Relaxed structures: Pm-3m KMgF3(100) on Pnma SrHfO3(010)

2 cells of KMgF3(100) on 1 of SrHfO3(010), with [01-1] along [001]; the film is strained by +3.5% and +3.1% in the plane and −1.5% along its normal. The learned potential PET-MAD placed the film on the substrate, for up to three pairs of terminations. DFT then relaxed up to 6 Å on each side of the interface, with the rest of the substrate held and the rest of the film rigid, and the same atoms of each slab alone.

The interface (30 F, 10 Hf, 10 K, 10 Mg, 30 O and 10 Sr atoms), relaxed in r2SCAN+rVV10:
100
Lattice="5.7614 0 0 0 5.779 0 0 0 51.2" pbc="T T F"
O 4.234 1.351 6.621
O 4.414 4.239 6.614
Hf 5.706 0.008 6.87
Hf 2.937 2.899 6.871
O 1.383 1.493 7.052
O 1.503 4.384 7.052
Sr 2.836 0.076 8.684
Sr 0.044 2.965 8.681
O 3.25 2.837 8.81
O 5.396 5.722 8.809
O 1.238 1.646 10.55
O 1.643 4.537 10.553
Hf 2.87 2.878 10.855
Hf 0.008 5.767 10.856
O 4.139 1.263 11.134
O 4.503 4.152 11.134
O 0.393 0.079 12.879
Sr 5.731 2.748 12.879
O 2.488 2.969 12.879
Sr 2.91 5.638 12.879
O 4.139 1.263 14.624
O 4.503 4.152 14.624
Hf 0 0 14.916
Hf 2.881 2.889 14.916
O 1.258 1.627 15.207
O 1.622 4.516 15.207
Sr 2.851 0.141 16.952
O 3.273 2.81 16.952
Sr 0.03 3.031 16.952
O 5.369 5.7 16.952
O 1.258 1.627 18.697
O 1.622 4.516 18.697
Hf 0 0 18.989
Hf 2.881 2.889 18.989
O 4.139 1.263 19.28
O 4.503 4.152 19.28
O 0.385 0.09 21.025
Sr 5.739 2.738 21.015
O 2.496 2.981 21.025
Sr 2.902 5.627 21.014
O 4.074 1.2 22.819
O 4.568 4.089 22.821
Hf 0.009 0.005 23.078
Hf 2.872 2.894 23.078
O 1.187 1.701 23.323
O 1.693 4.59 23.324
Sr 2.92 0.146 25.043
Sr 5.722 3.037 25.041
O 3.205 2.806 25.092
O 5.436 5.697 25.092
F 1.388 1.489 26.903
F 1.492 4.379 26.902
Mg 5.724 0.005 27.018
Mg 2.918 2.893 27.018
F 4.265 1.381 27.225
F 4.375 4.271 27.223
K 0.011 2.866 29.036
F 2.763 2.884 28.991
F 0.117 5.771 28.991
K 2.87 5.755 29.036
F 4.321 1.429 30.922
Mg 2.871 2.874 30.943
F 4.321 4.318 30.923
Mg 0.01 5.763 30.943
F 1.442 1.428 30.981
F 1.439 4.317 30.982
K 0 2.874 32.898
F 2.881 2.874 32.898
F 0 5.763 32.898
K 2.881 5.763 32.898
F 1.44 1.429 34.844
F 4.321 1.429 34.844
Mg 2.881 2.874 34.844
F 1.44 4.319 34.844
F 4.321 4.319 34.844
Mg 0 5.763 34.844
K 0 2.874 36.789
F 2.881 2.874 36.789
F 0 5.763 36.789
K 2.881 5.763 36.789
F 1.44 1.429 38.734
F 4.321 1.429 38.734
Mg 2.881 2.874 38.734
F 1.44 4.319 38.734
F 4.321 4.319 38.734
Mg 0 5.763 38.734
F 2.88 2.875 40.689
K 5.759 2.872 40.667
K 2.878 5.762 40.667
F 5.761 5.765 40.689
F 1.442 1.43 42.629
F 4.323 1.431 42.629
F 1.442 4.32 42.629
F 4.323 4.319 42.629
Mg 2.88 2.875 42.651
Mg 5.761 5.764 42.651
K 0.003 2.877 44.478
K 2.883 5.766 44.478
F 2.879 2.877 44.595
F 5.759 5.766 44.595

The strained slab of Pm-3m KMgF3(100) alone (30 F, 10 K and 10 Mg atoms), relaxed in r2SCAN+rVV10:
50
Lattice="5.7614 0 0 0 5.779 0 0 0 30.72" pbc="T T F"
F 1.439 1.428 6.554
F 4.319 1.43 6.551
F 1.438 4.318 6.552
F 4.321 4.32 6.555
Mg 2.88 2.875 6.657
Mg 0.001 5.763 6.656
K 0.001 2.873 8.502
K 2.882 5.766 8.505
F 2.88 2.87 8.571
F 5.76 5.761 8.571
F 1.442 1.424 10.515
F 4.321 1.426 10.515
Mg 2.881 2.871 10.524
F 1.437 4.312 10.513
F 4.319 4.317 10.514
Mg 0 5.76 10.524
K 0.001 2.871 12.472
F 2.881 2.871 12.472
F 0.001 5.761 12.472
K 2.881 5.761 12.472
F 1.441 1.426 14.417
F 4.322 1.426 14.417
Mg 2.881 2.871 14.417
F 1.441 4.316 14.417
F 4.322 4.316 14.417
Mg 0.001 5.761 14.417
K 0.001 2.871 16.362
F 2.881 2.871 16.362
F 0.001 5.761 16.362
K 2.881 5.761 16.362
F 1.441 1.426 18.308
F 4.322 1.426 18.308
Mg 2.881 2.871 18.308
F 1.441 4.316 18.308
F 4.322 4.316 18.308
Mg 0.001 5.761 18.308
K 5.76 2.87 20.241
K 2.879 5.759 20.241
F 2.881 2.873 20.262
F 0 5.762 20.262
F 1.442 1.427 22.202
F 4.323 1.428 22.203
Mg 2.881 2.872 22.225
F 1.442 4.317 22.203
F 4.323 4.317 22.202
Mg 0 5.761 22.225
K 0.003 2.874 24.052
K 2.884 5.764 24.052
F 2.879 2.874 24.169
F 5.76 5.763 24.169

The interface (30 F, 10 Hf, 10 K, 10 Mg, 30 O and 10 Sr atoms), relaxed in r2SCAN+rVV10:
100
Lattice="5.7614 0 0 0 5.779 0 0 0 51.2" pbc="T T F"
O 3.241 2.734 6.57
O 5.402 5.622 6.569
Sr 2.999 0.218 6.709
Sr 5.648 3.11 6.713
O 1.177 1.712 8.331
O 1.706 4.602 8.332
Hf 0.015 0.022 8.565
Hf 2.866 2.91 8.565
O 4.068 1.192 8.852
O 4.577 4.08 8.853
O 0.386 0.096 10.648
O 2.497 2.986 10.648
Sr 5.743 2.741 10.665
Sr 2.902 5.629 10.664
O 4.139 1.263 12.388
O 4.503 4.152 12.388
Hf 0 0 12.679
Hf 2.881 2.889 12.679
O 1.258 1.627 12.971
O 1.622 4.516 12.971
Sr 2.851 0.141 14.716
O 3.273 2.81 14.716
Sr 0.03 3.031 14.716
O 5.369 5.7 14.716
O 1.258 1.627 16.461
O 1.622 4.516 16.461
Hf 0 0 16.753
Hf 2.881 2.889 16.753
O 4.139 1.263 17.044
O 4.503 4.152 17.044
O 0.393 0.079 18.789
Sr 5.731 2.748 18.789
O 2.488 2.969 18.789
Sr 2.91 5.638 18.789
O 4.125 1.25 20.538
O 4.517 4.139 20.539
Hf 2.874 2.883 20.817
Hf 0.006 5.773 20.817
O 1.235 1.651 21.114
O 1.646 4.541 21.115
Sr 2.85 0.102 22.93
O 3.243 2.832 22.86
Sr 0.03 2.993 22.929
O 5.399 5.725 22.86
O 1.36 1.529 24.656
O 1.52 4.418 24.655
Hf 5.725 0.017 24.846
Hf 2.916 2.906 24.846
O 4.223 1.352 25.081
O 4.419 4.242 25.076
F 0.161 0.002 27.015
F 2.72 2.895 27.015
K 5.75 2.869 27
K 2.891 5.758 27.001
F 4.32 1.435 28.924
F 4.322 4.324 28.925
F 1.442 1.434 29.019
Mg 2.868 2.88 28.977
F 1.438 4.324 29.02
Mg 0.013 5.769 28.977
F 2.909 2.88 30.926
K 5.757 2.88 30.922
K 2.886 5.77 30.922
F 5.732 5.77 30.926
F 1.44 1.435 32.878
F 4.321 1.435 32.878
Mg 2.88 2.88 32.878
F 1.44 4.324 32.878
F 4.321 4.324 32.878
Mg 0 5.769 32.878
K 0 2.88 34.823
F 2.88 2.88 34.823
F 0 5.769 34.823
K 2.88 5.769 34.823
F 1.44 1.435 36.768
F 4.321 1.435 36.768
Mg 2.88 2.88 36.768
F 1.44 4.324 36.768
F 4.321 4.324 36.768
Mg 0 5.769 36.768
K 0 2.88 38.714
F 2.88 2.88 38.714
F 0 5.769 38.714
K 2.88 5.769 38.714
F 1.439 1.436 40.67
F 4.319 1.431 40.672
Mg 2.884 2.88 40.661
F 1.438 4.32 40.672
F 4.32 4.325 40.67
Mg 0.003 5.769 40.661
F 2.881 2.881 42.612
F 0 5.77 42.612
K 5.759 2.88 42.674
K 2.878 5.769 42.674
Mg 2.88 2.88 44.527
Mg 5.76 5.77 44.527
F 1.438 1.437 44.627
F 4.317 1.433 44.628
F 1.436 4.323 44.628
F 4.319 4.326 44.627

The strained slab of Pm-3m KMgF3(100) alone (30 F, 10 K and 10 Mg atoms), relaxed in r2SCAN+rVV10:
50
Lattice="5.7614 0 0 0 5.779 0 0 0 30.72" pbc="T T F"
F 2.879 2.877 6.557
F 5.76 5.767 6.557
K 0 2.878 6.672
K 2.881 5.767 6.672
F 1.44 1.432 8.526
F 4.32 1.432 8.526
Mg 2.88 2.877 8.496
F 1.439 4.322 8.526
F 4.32 4.322 8.526
Mg 5.761 5.767 8.496
K 0 2.877 10.481
F 2.88 2.877 10.463
K 2.88 5.767 10.481
F 5.761 5.766 10.463
F 1.44 1.432 12.416
F 4.321 1.432 12.416
Mg 2.88 2.877 12.416
F 1.44 4.321 12.416
F 4.321 4.321 12.416
Mg 0 5.766 12.416
K 0 2.877 14.361
F 2.88 2.877 14.361
F 0 5.766 14.361
K 2.88 5.766 14.361
F 1.44 1.432 16.307
F 4.321 1.432 16.307
Mg 2.88 2.877 16.307
F 1.44 4.321 16.307
F 4.321 4.321 16.307
Mg 0 5.766 16.307
K 0 2.877 18.252
F 2.88 2.877 18.252
F 0 5.766 18.252
K 2.88 5.766 18.252
F 1.439 1.433 20.208
F 4.319 1.428 20.21
Mg 2.884 2.877 20.2
F 1.438 4.317 20.21
F 4.32 4.323 20.208
Mg 0.003 5.766 20.2
F 2.881 2.878 22.151
K 5.759 2.877 22.212
F 0 5.767 22.151
K 2.878 5.766 22.212
Mg 2.88 2.877 24.066
Mg 5.76 5.767 24.066
F 1.438 1.434 24.166
F 4.316 1.43 24.166
F 1.436 4.32 24.166
F 4.319 4.324 24.166

The interface (30 F, 10 Hf, 10 K, 10 Mg, 30 O and 10 Sr atoms), relaxed in r2SCAN+rVV10:
100
Lattice="5.7614 0 0 0 5.779 0 0 0 51.84" pbc="T T F"
O 3.241 2.734 6.803
O 5.402 5.622 6.802
Sr 2.999 0.218 6.942
Sr 5.648 3.11 6.946
O 1.177 1.712 8.565
O 1.706 4.602 8.565
Hf 0.015 0.022 8.798
Hf 2.866 2.91 8.798
O 4.068 1.192 9.086
O 4.577 4.08 9.086
O 0.386 0.096 10.881
Sr 5.743 2.741 10.898
O 2.497 2.986 10.881
Sr 2.902 5.629 10.897
O 4.139 1.263 12.621
O 4.503 4.152 12.621
Hf 0 0 12.913
Hf 2.881 2.889 12.913
O 1.258 1.627 13.204
O 1.622 4.516 13.204
Sr 2.851 0.141 14.949
O 3.273 2.81 14.949
Sr 0.03 3.031 14.949
O 5.369 5.7 14.949
O 1.258 1.627 16.694
O 1.622 4.516 16.694
Hf 0 0 16.986
Hf 2.881 2.889 16.986
O 4.139 1.263 17.277
O 4.503 4.152 17.277
O 0.393 0.079 19.022
Sr 5.731 2.748 19.022
O 2.488 2.969 19.022
Sr 2.91 5.638 19.022
O 4.097 1.23 20.785
O 4.523 4.129 20.827
Hf 2.855 2.871 21.051
Hf 0.013 5.778 21.051
O 1.179 1.703 21.256
O 1.661 4.563 21.376
O 5.478 0.082 23.096
O 3.172 2.738 23.097
Sr 2.891 0.073 23.184
Sr 5.743 2.936 23.161
O 1.411 1.471 24.758
O 4.285 4.362 24.935
Hf 5.722 0.037 25.09
Hf 2.897 2.896 25.088
O 1.413 4.344 25.324
O 4.295 1.455 25.491
F 5.756 0.004 27.317
F 2.825 2.888 27.312
Mg 4.285 1.442 27.503
Mg 1.405 4.331 27.461
F 5.729 2.894 27.649
F 2.844 5.773 27.648
K 1.405 1.442 29.429
F 4.287 1.443 29.439
F 1.407 4.33 29.424
K 4.288 4.333 29.427
Mg 4.287 1.442 31.388
F 2.847 2.886 31.377
F 5.728 2.886 31.391
Mg 1.407 4.331 31.38
F 2.848 5.776 31.391
F 5.728 5.776 31.376
K 1.409 1.442 33.335
F 4.289 1.442 33.335
F 1.409 4.332 33.335
K 4.289 4.332 33.335
Mg 4.289 1.442 35.281
F 2.849 2.887 35.281
F 5.729 2.887 35.281
Mg 1.409 4.332 35.281
F 2.849 5.776 35.281
F 5.729 5.776 35.281
K 1.409 1.442 37.226
F 4.289 1.442 37.226
F 1.409 4.332 37.226
K 4.289 4.332 37.226
Mg 4.289 1.442 39.171
F 2.849 2.887 39.171
F 5.729 2.887 39.171
Mg 1.409 4.332 39.171
F 2.849 5.776 39.171
F 5.729 5.776 39.171
K 1.406 1.441 41.104
F 4.289 1.444 41.126
F 1.408 4.333 41.126
K 4.287 4.33 41.104
Mg 4.288 1.443 43.089
F 2.85 2.889 43.066
F 5.731 2.888 43.066
Mg 1.408 4.332 43.089
F 2.85 5.777 43.066
F 5.731 5.778 43.066
K 1.411 1.445 44.916
K 4.292 4.335 44.916
F 4.287 1.445 45.032
F 1.407 4.335 45.032
